Relaxed structures: AuSn with In on 2 of 10 Sn sites

The cell and atoms relaxed within their starting symmetry. The learned potential PET-MAD chose the sites of any additives.

The crystal (Au10In2Sn8), relaxed in r2SCAN:
{"group": "C2", "cell": {"a": 17.14, "b": 7.522, "c": 7.082, "beta": 93.51}, "sites": [["Au", "4c", 0.0497, 0.5498, 0.8488], ["Au", "4c", 0.0498, 0.0535, 0.3493], ["Au", "4c", 0.1501, 0.5528, 0.5504], ["Au", "4c", 0.1504, 0.0473, 0.0497], ["Au", "4c", 0.2496, 0.0466, 0.7497], ["In", "4c", 0.2001, 0.7158, 0.902], ["Sn", "2a", 0, 0.8816, 0], ["Sn", "2b", 0, 0.7205, 0.5], ["Sn", "4c", 0.1011, 0.2184, 0.7008], ["Sn", "4c", 0.1014, 0.3827, 0.1965], ["Sn", "4c", 0.2004, 0.882, 0.3975]]}
